Relaxed surfaces of CrInTe2 (P-3m1)

Miller indices refer to the conventional cell with roughly a = 4.0 Å, c = 7.4 Å. A slab's termination, or an adsorbate's site, needn't be the most stable one. Unless it was free, the lattice is the bulk crystal's, which may come from another functional.

A (0001) slab (4 Cr, 4 In and 8 Te atoms), relaxed in r2SCAN:
16
Lattice="4.1146 0 0 0 7.1267 0 0 0 29.6947" pbc="T T F"
In 0 7.089 7.524
Te 2.057 1.188 9.59
Te 0 4.747 9.577
Cr 2.057 3.602 11.009
Cr 0 7.079 11.067
Te 0 2.37 12.497
Te 2.057 5.938 12.562
In 2.057 3.531 14.802
In 0 0.032 14.894
Te 0 4.752 17.134
Te 2.057 1.193 17.2
Cr 2.057 3.611 18.628
Cr 0 7.088 18.687
Te 0 2.376 20.106
Te 2.057 5.943 20.119
In 2.057 3.601 22.172

A (0001) slab (2 Cr, 2 In and 4 Te atoms, net moment 0.5 μB), relaxed in r2SCAN with the first 3 atoms held:
8
Lattice="4.1146 0 0 -2.0573 3.5634 0 0 0 27.3285" pbc="T T F"
Cr 0 0 11.009
Te 0 2.376 12.481
In 0 0 14.847
In 0 0 7.375
Te 2.057 1.188 9.445
Te 2.057 1.188 16.958
Cr 0 0 18.515
Te 0 2.376 19.897
